Relaxed point defects in SnO (P4/nmm)

Each is one defect in a periodic cell, named by the atoms that it adds and removes. Nearby atoms may have rearranged, and its site needn't be the most stable one. Unless it was free, the lattice is the bulk crystal's, which may come from another functional.

One O vacancy (O23Sn24, charge +2), loosely relaxed in r2SCAN+rVV10:
47
Lattice="7.5882 -3.7941 4.7675 3.7941 7.5882 -4.7675 -3.7941 7.5882 4.7675" pbc="T T T"
Sn 2.847 3.016 -1.282
Sn 6.585 6.615 -1.124
Sn 2.881 6.731 -1.129
Sn 2.856 10.338 -1.141
O 2.871 4.79 -0.112
O 4.522 2.639 0.033
O 1.09 2.742 -0.033
O 6.501 4.618 0.007
O 0.942 6.622 -0.045
O 8.471 6.562 0.018
O 0.952 10.419 0
O 4.746 10.438 0.028
O 10.428 4.745 0.138
O 4.744 6.668 0.09
O 2.852 8.538 0.099
Sn 0.974 4.737 1.101
Sn 1 12.351 1.102
Sn 4.681 4.736 1.175
Sn 8.44 4.683 1.17
Sn 0.906 8.527 1.158
Sn 4.783 8.559 1.217
Sn 4.862 0.927 1.281
Sn 0.846 0.96 1.25
Sn -0.943 6.471 3.462
Sn 6.615 2.823 3.618
Sn 6.69 6.647 3.562
Sn 2.868 6.706 3.643
Sn 2.79 10.369 3.626
Sn 6.672 10.516 3.573
Sn 6.604 -1.007 3.651
Sn 2.847 2.865 3.651
O -0.955 4.696 4.634
O 6.639 4.733 4.686
O 4.833 6.733 4.731
O -2.649 6.813 4.741
O 0.755 6.818 4.743
O 6.774 8.655 4.687
O 4.746 10.432 4.683
O 2.858 0.948 4.774
O 6.656 0.852 4.778
O 4.744 2.852 4.811
O 2.799 4.871 4.793
O 2.874 8.541 4.932
Sn 4.722 0.916 5.918
Sn 0.914 4.767 5.9
Sn 4.777 4.795 5.89
Sn 4.873 8.593 5.887

One Sn vacancy (O24Sn23, charge -2), loosely relaxed in r2SCAN+rVV10:
47
Lattice="7.5882 -3.7941 4.7675 3.7941 7.5882 -4.7675 -3.7941 7.5882 4.7675" pbc="T T T"
Sn 2.859 6.634 -1.168
Sn 6.7 6.68 -1.163
Sn 2.845 10.435 -1.169
Sn 2.809 2.794 -1.107
O 0.966 3.016 -0.108
O 10.266 4.721 -0.072
O 6.685 4.786 -0.052
O 0.95 14.06 -0.098
O 8.469 2.788 0.045
O 4.797 2.914 0.045
O 2.912 4.8 0.024
O 0.957 6.624 -0.023
O 4.787 6.68 -0.036
O 2.839 8.523 -0.005
O 4.744 10.387 -0.021
O 0.958 10.451 -0.012
O 2.897 12.277 -0.001
Sn 0.952 4.7 1.135
Sn 8.569 4.743 1.14
Sn 4.788 4.781 1.128
Sn 0.947 8.535 1.144
Sn 0.964 12.377 1.14
Sn 4.708 0.954 1.164
Sn 4.754 8.54 1.154
Sn 2.838 2.83 3.585
Sn 6.646 2.824 3.605
Sn 2.779 6.613 3.626
Sn 6.63 6.67 3.632
Sn 2.838 10.428 3.626
Sn 6.701 -1.025 3.668
Sn -1.002 6.708 3.67
Sn 6.682 10.472 3.68
O 4.736 2.874 4.732
O 2.79 8.502 4.742
O -0.764 8.554 4.685
O 4.725 -0.886 4.819
O 2.859 0.988 4.785
O 6.606 0.981 4.786
O 2.83 4.691 4.752
O 6.644 4.756 4.761
O 0.959 6.579 4.836
O 4.696 6.608 4.751
O 6.581 8.5 4.839
Sn 4.756 0.98 5.933
Sn 0.941 4.706 5.931
Sn 4.734 4.734 5.905
Sn 4.691 8.514 5.929

One interstitial O atom (O25Sn24, charge -2), loosely relaxed in r2SCAN+rVV10:
49
Lattice="7.5882 -3.7941 4.7675 3.7941 7.5882 -4.7675 -3.7941 7.5882 4.7675" pbc="T T T"
Sn 2.829 2.86 -1.185
Sn 2.856 6.628 -1.162
Sn 6.644 6.667 -1.183
Sn 2.868 10.432 -1.163
O 0.951 2.859 -0.023
O 4.689 2.856 -0.011
O 2.838 4.757 0.027
O 0.953 6.649 0.013
O 4.751 6.649 0.002
O 2.836 8.526 -0.024
O 0.952 10.423 -0.002
O 4.731 10.406 0.027
O 2.846 12.317 0.021
O 6.675 4.616 0.191
O 6.639 8.543 0.178
Sn 8.618 4.729 1.11
Sn 0.965 8.532 1.144
Sn 0.947 0.953 1.16
Sn 4.691 0.974 1.2
Sn 0.946 4.732 1.159
Sn 4.743 4.726 1.197
Sn 4.742 8.528 1.183
Sn 0.947 12.34 1.151
O 2.818 0.933 2.376
Sn 6.624 -0.915 3.546
Sn 6.645 10.424 3.546
Sn 2.827 2.808 3.597
Sn 6.645 2.846 3.599
Sn -0.941 6.635 3.588
Sn 6.656 6.616 3.613
Sn 2.839 10.476 3.629
Sn 2.816 6.583 3.65
O 6.555 -2.841 4.532
O -0.978 8.549 4.59
O 2.932 8.53 4.591
O 6.655 0.965 4.725
O -2.84 6.629 4.735
O 4.777 6.602 4.744
O 6.636 8.516 4.732
O 4.795 10.42 4.722
O 4.756 -0.897 4.762
O 4.754 2.84 4.773
O 6.661 4.742 4.782
O 0.887 6.657 4.816
O 2.834 4.852 4.968
Sn 4.718 8.539 5.846
Sn 4.746 4.747 5.949
Sn 4.768 0.953 5.952
Sn 0.922 4.754 5.988

One interstitial Sn atom (O24Sn25, charge +2), loosely relaxed in r2SCAN+rVV10:
49
Lattice="7.5882 -3.7941 4.7675 3.7941 7.5882 -4.7675 -3.7941 7.5882 4.7675" pbc="T T T"
Sn 2.888 6.763 -1.326
Sn 6.654 6.752 -1.073
Sn 2.912 10.414 -1.058
O 0.914 2.876 -0.395
O 2.88 4.823 -0.386
O 4.801 2.862 -0.334
O 0.947 6.667 -0.17
O 6.649 4.786 -0.076
O 4.722 6.672 -0.015
O 2.851 8.503 0.027
O 0.956 10.416 -0.025
O 4.662 10.411 0.42
O 6.633 8.457 0.461
Sn 0.955 0.943 0.775
Sn 1.011 4.775 0.822
Sn 4.752 0.969 0.878
Sn 4.741 4.732 0.89
Sn 8.549 4.734 1.106
Sn 0.964 8.517 1.127
Sn 0.928 12.349 1.086
Sn 4.576 8.371 1.381
Sn 2.793 2.815 1.926
Sn -0.897 10.472 3.289
Sn 6.535 -0.884 3.475
Sn -0.874 6.532 3.47
Sn 2.91 10.445 3.462
Sn 6.585 10.383 3.535
Sn 6.537 2.884 3.65
Sn 6.616 6.588 3.628
Sn 2.882 6.521 3.692
O -0.916 8.48 4.389
O 6.619 -2.836 4.609
Sn 2.826 2.812 4.579
O -2.857 6.618 4.589
O 6.631 0.955 4.739
O 2.856 8.516 4.671
O 6.617 8.526 4.707
O 4.734 10.45 4.715
O 4.768 -0.924 4.797
O 6.625 4.734 4.82
O -0.941 4.753 4.779
O 0.942 6.609 4.766
O 4.744 6.614 4.841
O 4.795 2.82 5.163
O 2.826 4.769 5.188
Sn 4.732 8.578 5.878
Sn 4.915 0.789 6.143
Sn 4.869 4.848 6.133
Sn 0.774 4.88 6.137

One interstitial Sn atom (O24Sn25, charge +1, atomic moments summing to 0.6 μB), loosely relaxed in r2SCAN+rVV10:
49
Lattice="7.5882 -3.7941 4.7675 3.7941 7.5882 -4.7675 -3.7941 7.5882 4.7675" pbc="T T T"
Sn 2.888 2.891 -1.395
Sn 2.859 6.728 -1.347
Sn 6.682 6.788 -1.137
Sn 2.924 10.403 -1.073
O 0.897 2.857 -0.341
O 4.827 2.886 -0.295
O 2.871 4.837 -0.318
O 6.696 4.805 -0.182
O 0.912 6.658 -0.12
O 4.74 6.713 -0.143
O 2.824 8.486 0
O 0.974 10.431 -0.016
O 4.659 10.389 0.412
O 6.658 8.458 0.467
Sn 0.914 0.893 0.874
Sn 4.747 0.984 0.905
Sn 0.993 4.758 0.873
Sn 4.81 4.795 0.948
Sn 8.534 4.731 1.045
Sn 0.963 8.526 1.128
Sn 0.935 12.365 1.067
Sn 4.576 8.34 1.332
Sn 2.825 2.851 1.967
Sn 2.892 10.441 3.445
Sn 6.557 -0.899 3.474
Sn -0.881 6.555 3.472
Sn 6.568 10.362 3.519
Sn 6.628 6.607 3.602
Sn 6.537 2.887 3.666
Sn 2.861 6.5 3.696
O -0.917 8.48 4.439
O 6.573 -2.863 4.55
O -2.858 6.582 4.517
Sn 2.843 2.818 4.589
O 6.632 0.951 4.732
O 2.836 8.497 4.652
O 6.605 8.527 4.735
O 4.706 10.41 4.704
O 4.786 -0.905 4.783
O -0.927 4.75 4.754
O 6.633 4.765 4.809
O 0.935 6.61 4.786
O 4.742 6.607 4.814
O 4.819 2.836 5.198
O 2.828 4.771 5.234
Sn 4.708 8.563 5.878
Sn 4.923 0.78 6.142
Sn 0.764 4.876 6.13
Sn 4.888 4.872 6.143

O in place of one Sn atom (O25Sn23, charge -2), loosely relaxed in r2SCAN+rVV10:
48
Lattice="7.5882 -3.7941 4.7675 3.7941 7.5882 -4.7675 -3.7941 7.5882 4.7675" pbc="T T T"
O 3.721 8.508 -2.793
Sn 2.836 6.713 -1.401
Sn 2.836 10.4 -1.39
Sn 6.716 6.656 -1.238
Sn 2.857 2.796 -1.121
O 4.713 6.765 -0.245
O 2.747 8.567 -0.156
O 1.035 2.995 -0.094
O 1.032 14.01 -0.106
O 2.903 4.802 -0.018
O 6.567 4.853 -0.033
O 0.856 6.621 -0.005
O 0.853 10.517 -0.021
O 2.937 12.253 0.021
O 4.793 2.918 0.076
O 8.415 2.964 0.123
O 8.528 6.567 0.094
O 10.51 4.706 0.71
Sn 4.707 8.561 0.955
Sn 4.748 0.929 1.125
Sn 1.01 4.73 1.1
Sn 4.692 4.841 1.085
Sn 0.918 8.564 1.061
Sn 1.039 12.337 1.152
Sn 8.326 4.779 1.322
Sn 2.916 2.793 3.449
Sn 6.645 2.795 3.573
Sn -0.925 6.636 3.641
Sn 2.82 6.622 3.577
Sn 6.594 6.741 3.614
Sn 2.82 10.49 3.628
Sn 6.751 -1.084 3.83
Sn 6.729 10.547 3.871
O 0.965 2.74 4.467
O 2.894 4.635 4.634
O -0.684 8.505 4.618
O 2.91 0.939 4.679
O 6.592 0.876 4.746
O 4.788 2.826 4.701
O 6.612 4.78 4.663
O 2.815 8.553 4.671
O 1.051 6.532 4.819
O 4.683 6.636 4.754
O 6.504 8.618 4.828
Sn 0.993 4.622 5.833
Sn 4.76 4.713 5.838
Sn 4.74 0.957 5.914
Sn 4.648 8.553 5.94

O in place of one Sn atom (O25Sn23, charge -4), loosely relaxed in r2SCAN+rVV10:
48
Lattice="7.5882 -3.7941 4.7675 3.7941 7.5882 -4.7675 -3.7941 7.5882 4.7675" pbc="T T T"
O 5.061 8.428 -1.97
Sn 6.405 6.878 -1.425
Sn 2.801 2.842 -1.16
Sn 2.915 6.72 -1.215
Sn 2.854 10.393 -1.194
O 0.957 3.006 -0.163
O 0.987 14.05 -0.169
O 10.265 4.673 -0.143
O 4.728 2.919 0.045
O 6.677 4.677 0.03
O 2.894 4.82 0.013
O 4.783 6.626 0.007
O 0.913 6.665 -0.042
O 2.823 8.524 0.03
O 0.967 10.472 -0.003
Sn 4.628 0.958 1.118
Sn 0.96 4.72 1.058
Sn 8.565 4.78 1.092
Sn 0.919 8.539 1.134
Sn 4.799 8.54 1.12
Sn 1.015 12.399 1.113
Sn 4.79 4.77 1.153
Sn 2.47 2.471 3.223
Sn 6.645 -1.025 3.644
Sn 6.603 2.851 3.582
Sn 2.766 6.616 3.646
Sn -0.978 6.682 3.59
Sn 6.656 6.705 3.608
Sn 6.694 10.446 3.632
Sn 2.816 10.452 3.656
O -0.774 8.563 4.553
O 6.645 0.979 4.708
O 0.954 2.819 4.74
O -0.883 4.683 4.737
O 6.649 4.825 4.693
O 4.726 6.694 4.691
O 4.701 10.316 4.738
O 2.942 0.965 4.785
O 4.858 2.886 4.792
O 2.83 4.84 4.804
O 0.894 6.598 4.829
O 2.733 8.512 4.803
O 6.637 8.52 4.847
O 4.857 -0.905 4.879
Sn 4.694 4.716 5.834
Sn 4.794 0.987 5.89
Sn 0.978 4.704 5.912
Sn 4.71 8.529 5.925

Sn in place of one O atom (O23Sn25, charge +2), loosely relaxed in r2SCAN+rVV10:
48
Lattice="7.5882 -3.7941 4.7675 3.7941 7.5882 -4.7675 -3.7941 7.5882 4.7675" pbc="T T T"
Sn 2.664 3.138 -1.452
Sn 6.618 6.593 -1.156
Sn 2.83 10.271 -1.164
Sn 2.81 6.788 -1.111
O 4.564 2.925 -0.209
O 2.777 12.196 -0.184
O 2.721 4.859 -0.138
O 0.97 2.797 -0.019
O 6.573 4.683 0.012
O 8.526 6.566 0.018
O 4.723 6.666 -0.013
O 0.925 10.373 -0.021
O 10.404 4.688 0.075
O 0.914 6.761 0.103
O 2.847 8.561 0.156
Sn 0.937 4.74 1.14
Sn 4.643 4.741 1.081
Sn 0.966 12.317 1.064
Sn 0.805 0.88 1.213
Sn 8.443 4.683 1.196
Sn 4.816 8.554 1.187
Sn 0.927 8.615 1.28
Sn 5.557 0.986 1.995
Sn -1.141 6.3 3.257
Sn 6.6 10.442 3.546
Sn 2.884 2.856 3.614
Sn 6.611 6.61 3.611
Sn 2.823 6.697 3.58
Sn 2.774 10.421 3.595
Sn 6.652 -1.057 3.704
Sn 6.66 3.033 3.751
O 0.773 6.558 4.449
O 2.909 0.92 4.734
O 0.978 2.821 4.711
O 2.821 4.811 4.702
O -2.806 6.626 4.675
O 6.674 8.558 4.686
O 4.728 10.433 4.718
O 6.673 0.91 4.805
O 4.723 6.712 4.77
O 4.744 2.882 4.853
O 6.575 4.835 4.934
Sn -0.196 8.503 4.936
O 2.819 8.564 4.885
Sn 0.887 4.764 5.77
Sn 4.742 0.898 5.898
Sn 4.835 8.587 5.859
Sn 4.644 4.828 5.961

Sn in place of one O atom (O23Sn25, charge +4), loosely relaxed in r2SCAN+rVV10:
48
Lattice="7.5882 -3.7941 4.7675 3.7941 7.5882 -4.7675 -3.7941 7.5882 4.7675" pbc="T T T"
Sn 2.477 3.413 -1.507
Sn 6.542 6.598 -1.091
Sn 2.922 6.783 -1.068
Sn 2.91 10.276 -1.087
O 0.931 2.977 -0.121
O 2.877 4.83 -0.058
O 2.818 12.248 -0.103
O 8.59 2.89 0.041
O 8.475 6.619 0.044
O 6.631 8.533 0.039
O 0.932 10.375 0.047
O 4.724 2.487 0.102
O 6.544 4.657 0.058
O 0.962 6.664 0.078
O 4.738 6.677 0.149
O 4.727 10.409 0.111
O 2.819 8.537 0.215
Sn 1.032 0.941 0.967
Sn 0.924 8.537 1.127
Sn 0.925 12.324 1.124
Sn 4.693 4.71 1.193
Sn 8.527 4.742 1.227
Sn 0.924 4.752 1.19
Sn 4.796 8.557 1.319
Sn 5.206 0.975 1.63
Sn -1.447 6.021 3.158
Sn 6.547 10.497 3.542
Sn 2.756 2.863 3.641
Sn 6.648 6.597 3.594
Sn 6.562 -0.961 3.658
Sn 6.65 2.862 3.683
Sn 2.881 6.706 3.697
Sn 2.836 10.405 3.706
Sn -0.203 8.47 3.812
O -2.895 6.56 4.605
O 6.661 8.534 4.658
O 6.683 -2.8 4.809
O 6.583 0.945 4.811
O 4.68 2.864 4.752
O 6.643 4.71 4.818
O 2.751 4.828 4.774
O 4.795 6.63 4.786
O 0.979 6.997 4.917
O 3.044 8.567 4.992
Sn 4.664 0.929 5.811
Sn 4.672 4.746 5.902
Sn 0.881 4.822 5.913
Sn 4.916 8.591 5.855

Sn in place of one O atom (O23Sn25, charge -2), relaxed in r2SCAN+rVV10:
48
Lattice="7.5882 -3.7941 4.7675 3.7941 7.5882 -4.7675 -3.7941 7.5882 4.7675" pbc="T T T"
Sn 3.002 3.215 -1.508
Sn 6.705 6.633 -1.16
Sn 2.647 6.69 -1.127
Sn 2.871 10.472 -1.102
O 0.824 13.637 -0.714
O 4.87 3.385 -0.477
O 4.573 6.607 -0.117
O 10.488 4.447 0.005
O 2.595 4.732 -0.036
O 6.645 8.414 0.048
O 2.75 8.618 0.043
O 0.898 10.595 -0.022
Sn 2.857 0.98 0.097
O 4.772 10.338 0.098
O 8.369 2.974 0.155
O 6.726 5.049 0.21
O 0.904 6.819 0.215
O 0.392 2.802 0.727
Sn 0.944 12.485 1.012
Sn 4.7 4.796 1.055
Sn 8.597 4.828 1.194
Sn 4.712 8.46 1.165
Sn 0.93 8.693 1.232
Sn 0.913 4.768 1.325
Sn 5.282 0.755 1.371
Sn 0.557 0.924 1.586
Sn -1.063 6.349 3.255
Sn 6.452 10.328 3.519
Sn 2.951 10.553 3.504
Sn 2.79 2.701 3.589
Sn 6.743 2.898 3.611
Sn 2.884 6.584 3.565
Sn 6.922 -1.021 3.697
Sn 6.534 6.696 3.676
O 2.864 8.669 4.496
O 4.993 -0.959 4.608
O 4.796 2.716 4.604
O 6.844 1.045 4.65
O 2.914 4.518 4.653
O -0.75 4.781 4.806
O 6.61 4.848 4.836
O 6.365 8.567 4.814
O 4.6 6.578 4.859
O 1.447 6.548 5.057
Sn 4.923 0.876 5.829
Sn 4.694 4.62 5.877
Sn 1.073 4.7 5.979
Sn 4.62 8.595 5.995

Sn in place of one O atom (O23Sn25, charge -4, atomic moments summing to 1 μB), loosely relaxed in r2SCAN+rVV10:
48
Lattice="7.5882 -3.7941 4.7675 3.7941 7.5882 -4.7675 -3.7941 7.5882 4.7675" pbc="T T T"
Sn 2.969 3.259 -1.585
Sn 6.806 6.645 -1.261
Sn 2.849 10.468 -1.154
Sn 2.598 6.69 -1.141
O 0.81 13.622 -0.663
O 4.846 3.458 -0.561
O 2.549 4.72 -0.074
O 4.481 6.614 -0.104
O 0.878 10.613 -0.062
O 10.449 4.418 0.013
O 6.615 8.377 0.027
O 2.703 8.629 -0.006
O 4.738 10.297 0.049
O 8.305 2.989 0.154
O 6.715 5.102 0.197
O 0.882 6.814 0.251
O 0.404 2.769 0.679
Sn 4.701 4.801 1.016
Sn 4.677 8.431 1.12
Sn 0.993 12.465 1.054
Sn 8.555 4.826 1.224
Sn 0.913 8.718 1.212
Sn 0.914 4.729 1.332
Sn 0.578 0.876 1.54
Sn 5.145 0.759 1.551
Sn -1.109 6.342 3.183
Sn 2.774 2.666 3.546
Sn 6.444 10.302 3.527
Sn 2.918 10.531 3.452
Sn 6.733 2.885 3.585
Sn 2.794 6.66 3.551
Sn 6.882 -1.018 3.679
Sn 6.5 6.704 3.663
O 2.882 8.651 4.409
O 4.786 2.728 4.579
O 2.85 4.473 4.615
O 4.999 -0.967 4.673
O 6.827 1.041 4.661
Sn -0.911 8.571 4.745
O -0.76 4.768 4.81
O 4.541 6.554 4.798
O 6.278 8.554 4.783
O 6.584 4.874 4.851
O 1.487 6.57 5.147
Sn 4.887 0.894 5.839
Sn 4.64 4.625 5.852
Sn 1.076 4.687 5.952
Sn 4.511 8.601 5.951

Sn in place of one O atom (O23Sn25, charge +3, atomic moments summing to 0.7 μB), loosely relaxed in r2SCAN+rVV10:
48
Lattice="7.5882 -3.7941 4.7675 3.7941 7.5882 -4.7675 -3.7941 7.5882 4.7675" pbc="T T T"
Sn 2.664 3.074 -1.36
Sn 6.61 6.583 -1.153
Sn 2.834 10.303 -1.172
Sn 2.819 6.719 -1.149
O 4.572 2.837 -0.193
O 2.734 4.805 -0.091
O 0.864 2.833 0
O 6.574 4.629 -0.034
O 4.741 6.611 -0.029
O 0.882 6.699 0.023
O 0.953 10.369 -0.029
O 10.353 4.692 0.062
O 8.473 6.55 0.078
O 2.856 8.512 0.076
Sn 3.665 0.988 0.676
Sn 4.66 4.709 1.08
Sn 4.783 8.528 1.148
Sn 0.979 12.311 1.057
Sn 8.398 4.611 1.178
Sn 0.9 4.762 1.158
Sn 0.959 8.586 1.231
Sn 0.737 0.884 1.253
Sn 6.034 0.994 1.961
Sn -1.107 6.401 3.346
Sn 6.667 6.58 3.53
Sn 2.778 6.711 3.513
Sn 2.79 10.387 3.53
Sn 6.63 10.459 3.5
Sn 2.815 2.895 3.616
Sn 6.565 -1.064 3.787
Sn 6.589 3.011 3.827
O 0.696 6.735 4.539
O -1.001 4.669 4.59
O 6.748 8.542 4.591
O 2.87 0.939 4.687
O 0.947 2.847 4.745
O 2.742 4.883 4.698
O -2.813 6.684 4.702
O 4.774 6.676 4.664
O 2.916 8.534 4.718
O 4.767 10.391 4.684
O 6.56 0.958 4.843
O 4.665 2.95 4.845
O 6.593 4.799 4.89
Sn 0.866 4.799 5.809
Sn 4.984 8.53 5.769
Sn 4.651 0.93 5.932
Sn 4.61 4.882 5.93

Sn in place of one O atom (O23Sn25, charge +1, atomic moments summing to 0.6 μB), loosely relaxed in r2SCAN+rVV10:
48
Lattice="7.5882 -3.7941 4.7675 3.7941 7.5882 -4.7675 -3.7941 7.5882 4.7675" pbc="T T T"
Sn 2.712 2.9 -1.243
Sn 6.665 6.577 -1.153
Sn 2.801 6.65 -1.218
Sn 2.809 10.294 -1.24
O 4.672 3.015 -0.177
O 2.691 4.787 -0.06
O 4.738 6.587 -0.105
O 0.851 6.722 -0.059
O 0.959 10.344 -0.051
O 0.815 2.814 0.027
O 6.675 4.699 0.001
O 2.852 8.47 0.007
O 10.337 4.639 0.1
O 8.509 6.585 0.117
Sn 3.651 0.955 0.869
Sn 4.668 4.74 1.077
Sn 0.838 4.772 1.087
Sn 4.755 8.514 1.104
Sn 1.048 12.299 1.063
Sn 8.417 4.603 1.231
Sn 0.957 8.564 1.172
Sn 0.715 0.848 1.341
Sn 6.241 0.988 1.749
Sn -1.081 6.467 3.363
Sn 2.764 6.708 3.489
Sn 2.798 10.426 3.514
Sn 2.813 2.903 3.612
Sn 6.608 6.624 3.568
Sn 6.582 10.441 3.571
Sn 6.542 -1.122 3.743
Sn 6.522 3.051 3.754
O 2.646 8.543 4.422
O -1.021 4.652 4.533
O 0.655 6.669 4.607
O 6.818 8.551 4.628
O 2.863 0.937 4.687
O 6.523 1.009 4.72
O 0.936 2.83 4.712
O 2.741 4.887 4.73
O -2.781 6.718 4.727
O 4.629 2.966 4.842
O 4.757 6.773 4.756
O 4.749 10.305 4.81
O 6.553 4.825 4.879
Sn 0.845 4.791 5.818
Sn 4.685 0.947 5.91
Sn 4.604 4.912 5.948
Sn 5.222 8.536 6.072

Sn in place of one O atom (O23Sn25, charge -1, atomic moments summing to 0.7 μB), loosely relaxed in r2SCAN+rVV10:
48
Lattice="7.5882 -3.7941 4.7675 3.7941 7.5882 -4.7675 -3.7941 7.5882 4.7675" pbc="T T T"
Sn 2.82 6.526 -1.181
Sn 2.836 10.513 -1.179
Sn 2.81 2.753 -1.116
Sn 6.649 6.609 -1.114
O 5.032 2.868 -0.201
O 2.863 8.511 -0.153
O 0.609 2.825 -0.013
O 2.813 4.597 0.001
O 4.694 6.53 -0.029
O 6.549 8.595 0.041
O 1.022 10.462 0.003
O 4.629 10.486 0.037
O 0.633 14.245 -0.035
O 8.58 2.796 0.149
O 6.762 4.774 0.073
O 1.047 6.621 0.067
Sn 4.766 4.623 1.091
Sn 0.877 4.691 1.144
Sn 4.676 8.521 1.124
Sn 0.903 12.377 1.127
Sn 0.126 0.923 1.227
Sn 5.589 1.063 1.194
Sn 8.507 4.72 1.227
Sn 1.079 8.537 1.163
Sn 2.864 1.068 1.257
Sn 6.507 -0.865 3.515
Sn 2.915 6.53 3.469
Sn 6.494 10.351 3.504
Sn 3.033 10.505 3.469
Sn 6.742 2.931 3.577
Sn 6.667 6.534 3.615
Sn 2.738 2.889 3.668
Sn -0.925 6.773 3.731
O 6.321 -2.835 4.341
O 3.154 8.484 4.307
O 4.74 2.895 4.608
O 6.637 1.112 4.705
O 4.755 6.45 4.708
O 1.201 6.721 4.732
O 6.601 8.396 4.717
O 4.743 -0.767 4.795
O 2.812 4.666 4.828
O -0.97 4.906 4.76
O 6.752 4.733 4.888
Sn 4.762 1.062 5.891
Sn 4.736 4.696 5.923
Sn 0.942 4.88 5.939
Sn 4.839 8.434 5.924

Sn in place of one O atom (O23Sn25, charge -5, atomic moments summing to 0.5 μB), relaxed in r2SCAN+rVV10:
48
Lattice="7.5882 -3.7941 4.7675 3.7941 7.5882 -4.7675 -3.7941 7.5882 4.7675" pbc="T T T"
Sn 2.966 3.265 -1.603
Sn 6.867 6.653 -1.353
Sn 2.551 6.665 -1.153
Sn 2.819 10.492 -1.169
O 0.821 13.609 -0.66
O 4.89 3.522 -0.616
O 2.481 4.673 -0.115
Sn 2.955 0.989 0.023
O 4.326 6.609 -0.014
O 6.59 8.376 -0.036
O 2.646 8.667 -0.048
O 4.709 10.3 -0.005
O 0.861 10.669 -0.027
O 8.16 3.085 0.135
O 10.457 4.361 0.069
O 0.897 6.782 0.289
O 6.67 5.32 0.352
O 0.428 2.716 0.694
Sn 4.744 4.802 1.032
Sn 4.676 8.432 1.079
Sn 1.055 12.519 1.117
Sn 0.911 8.714 1.202
Sn 0.909 4.699 1.329
Sn 8.498 4.852 1.27
Sn 0.596 0.812 1.576
Sn 5.068 0.695 1.744
Sn -1.093 6.347 3.193
Sn 2.916 10.491 3.327
Sn 2.767 2.656 3.517
Sn 6.751 2.845 3.548
Sn 2.827 6.632 3.535
Sn 6.457 10.309 3.524
Sn 6.903 -1.072 3.705
Sn 6.496 6.747 3.691
O 3.077 8.611 4.187
O 4.818 2.736 4.551
O 5.052 -1.005 4.73
O 6.826 1.008 4.657
O 2.846 4.41 4.669
O -0.747 4.8 4.834
O 6.632 4.868 4.839
O 4.565 6.474 4.785
O 6.184 8.612 4.76
O 1.586 6.596 5.192
Sn 4.878 0.892 5.828
Sn 4.677 4.598 5.84
Sn 4.406 8.665 5.908
Sn 1.102 4.702 5.961
